Relaxed surfaces of V2ZnC (P63/mmc)

Miller indices refer to the conventional cell with roughly a = 2.9 Å, c = 13.1 Å. A slab's termination, or an adsorbate's site, needn't be the most stable one. Unless it was free, the lattice is the bulk crystal's, which may come from another functional.

A (0001) slab (2 C, 4 V and 2 Zn atoms), relaxed in RPBE with the first 4 atoms held:
8
Lattice="2.933 0 0 -1.4665 2.54 0 0 0 25.5802" pbc="T T F"
V 1.466 0.847 6.048
C 0 0 7.115
V 0 1.693 8.225
Zn 1.466 0.847 10.434
V 0 1.693 12.637
C 0 0 13.739
V 1.466 0.847 14.839
Zn 0 1.693 16.984

A (0001) slab with H added as an adsorbate (14 C, 1 H, 28 V and 14 Zn atoms), relaxed in RPBE with the first 28 atoms held:
57
Lattice="-1.4665 7.6201 0 -7.3324 2.54 0 0 0 25.5802" pbc="T T F"
Zn -2.933 1.693 6.091
Zn -7.332 4.233 6.091
Zn -4.399 4.233 6.091
Zn -1.466 4.233 6.091
Zn -5.866 6.773 6.091
Zn -2.933 6.773 6.091
Zn -7.332 9.313 6.091
V -1.466 0.847 8.236
V -5.866 3.387 8.236
V -2.933 3.387 8.236
V -7.332 5.927 8.236
V -4.399 5.927 8.236
V -1.466 5.927 8.236
V -5.866 8.467 8.236
C 0 0 9.338
C -4.399 2.54 9.338
C -1.466 2.54 9.338
C -5.866 5.08 9.338
C -2.933 5.08 9.338
C -7.332 7.62 9.338
C -4.399 7.62 9.338
V -2.933 1.693 10.434
V -7.332 4.233 10.434
V -4.399 4.233 10.434
V -1.466 4.233 10.434
V -5.866 6.773 10.434
V -2.933 6.773 10.434
V -7.332 9.313 10.434
Zn -1.466 0.847 12.637
Zn -5.868 3.387 12.632
Zn -2.932 3.385 12.632
Zn -7.331 5.926 12.638
Zn -4.398 5.928 12.632
Zn -1.467 5.926 12.638
Zn -5.866 8.468 12.638
V -2.929 1.699 14.846
V -7.33 4.227 14.846
V -4.399 4.233 14.83
V -1.47 4.227 14.845
V -5.859 6.773 14.845
V -2.94 6.774 14.846
V -7.336 9.32 14.845
C -4.4 2.535 15.944
C -5.87 5.083 15.944
C -2.929 5.082 15.944
C -7.332 7.62 15.944
C -1.459 2.535 15.953
C -4.399 7.629 15.953
C -1.474 7.616 15.953
V -1.466 0.847 17.02
V -5.852 3.395 17.024
V -2.947 3.394 17.024
V -7.337 5.933 17.016
V -4.399 5.91 17.024
V -1.458 5.927 17.016
V -5.87 8.46 17.016
H -4.399 4.233 18.033

A (0001) slab with H added as an adsorbate (14 C, 1 H, 28 V and 14 Zn atoms), relaxed in RPBE with the first 28 atoms held:
57
Lattice="-1.4665 7.6201 0 -7.3324 2.54 0 0 0 25.5802" pbc="T T F"
Zn -2.933 1.693 6.091
Zn -7.332 4.233 6.091
Zn -4.399 4.233 6.091
Zn -1.466 4.233 6.091
Zn -5.866 6.773 6.091
Zn -2.933 6.773 6.091
Zn -7.332 9.313 6.091
V -1.466 0.847 8.236
V -5.866 3.387 8.236
V -2.933 3.387 8.236
V -7.332 5.927 8.236
V -4.399 5.927 8.236
V -1.466 5.927 8.236
V -5.866 8.467 8.236
C 0 0 9.338
C -4.399 2.54 9.338
C -1.466 2.54 9.338
C -5.866 5.08 9.338
C -2.933 5.08 9.338
C -7.332 7.62 9.338
C -4.399 7.62 9.338
V -2.933 1.693 10.434
V -7.332 4.233 10.434
V -4.399 4.233 10.434
V -1.466 4.233 10.434
V -5.866 6.773 10.434
V -2.933 6.773 10.434
V -7.332 9.313 10.434
Zn -1.471 0.853 12.638
Zn -5.858 3.387 12.638
Zn -2.933 3.387 12.642
Zn -7.333 5.948 12.632
Zn -4.418 5.915 12.632
Zn -1.47 5.92 12.638
Zn -5.847 8.456 12.632
V -7.333 4.269 14.829
V -2.964 6.756 14.829
V -7.302 9.296 14.829
V -2.932 1.695 14.857
V -4.399 4.232 14.857
V -1.468 4.234 14.857
V -5.866 6.773 14.853
C 0 0 15.813
C -4.402 2.54 15.974
C -1.466 2.538 15.974
C -5.874 5.075 15.97
C -2.931 5.082 15.974
C -7.333 7.63 15.97
C -4.391 7.616 15.97
V -1.403 0.812 17.019
V -5.928 3.349 17.019
V -2.933 3.387 17.03
V -7.337 5.946 17.026
V -4.414 5.913 17.026
V -1.469 5.999 17.019
V -5.847 8.461 17.026
H 0 0 18.151
